Relaxed point defects in La2AgIn8 (P4/mmm)

Each is one defect in a periodic cell, named by the atoms that it adds and removes. Nearby atoms may have rearranged, and its site needn't be the most stable one. Unless it was free, the lattice is the bulk crystal's, which may come from another functional.

One interstitial Cd atom (Ag6CdIn48La12), relaxed in r2SCAN with the lattice free:
67
Lattice="0 14.6288 0 -9.7864 -14.6288 0 -14.6795 -14.6288 12.2677" pbc="T T T"
Ag -9.777 -9.744 0.001
Ag -9.777 -4.883 0.001
Ag -4.884 -4.883 0.001
Ag -9.777 -0.022 0.001
Ag -4.884 -0.022 0.001
Ag -4.884 4.884 0.001
In -9.873 -12.197 1.492
In -7.331 -9.618 1.484
In -7.331 -4.883 1.536
In -7.331 -0.148 1.484
In -4.788 2.431 1.492
In -2.437 9.746 1.521
In -9.779 -7.331 1.552
In -9.779 -2.435 1.552
In -4.882 -2.435 1.552
In -2.437 -0.012 1.583
In -2.437 4.875 1.583
In -4.882 7.297 1.552
In -7.331 2.431 3.181
In -12.224 -12.197 3.64
In -7.331 -7.257 3.706
In -7.331 -2.509 3.706
La -9.723 -9.789 3.835
In -12.224 -7.361 3.754
La -9.813 -4.883 3.78
La -4.849 -4.883 3.78
In -12.224 -2.405 3.754
La -9.723 0.023 3.835
La -4.938 0.023 3.835
La -4.938 4.84 3.835
In -17.117 -19.512 6.135
In -14.628 -17.127 6.135
In -17.117 -15.196 6.135
Cd -17.117 -12.197 6.135
In -14.077 -12.197 6.135
In -12.224 -9.563 6.135
In -17.117 -9.199 6.135
In -14.628 -7.268 6.135
In -9.82 -7.268 6.135
In -12.224 -4.883 6.135
In -9.82 -2.498 6.135
In -12.224 -0.203 6.135
In -10.371 2.431 6.135
La -19.51 -14.605 8.435
La -14.724 -14.605 8.435
La -19.51 -9.789 8.435
La -14.724 -9.789 8.435
La -19.599 -19.512 8.49
In -12.224 -7.361 8.516
La -14.635 -4.883 8.49
In -12.224 -2.405 8.516
In -17.117 -17.137 8.563
In -12.224 -12.197 8.63
In -17.117 -7.257 8.563
In -17.117 -12.197 9.089
In -22.01 -24.382 10.687
In -19.565 -21.96 10.717
In -22.01 -19.512 10.749
In -19.565 -17.063 10.717
In -22.01 -14.641 10.687
In -14.669 -7.331 10.717
In -17.117 -4.883 10.734
In -14.669 -2.435 10.717
In -17.117 -14.777 10.786
In -19.659 -12.197 10.778
In -14.575 -12.197 10.778
In -17.117 -9.618 10.786
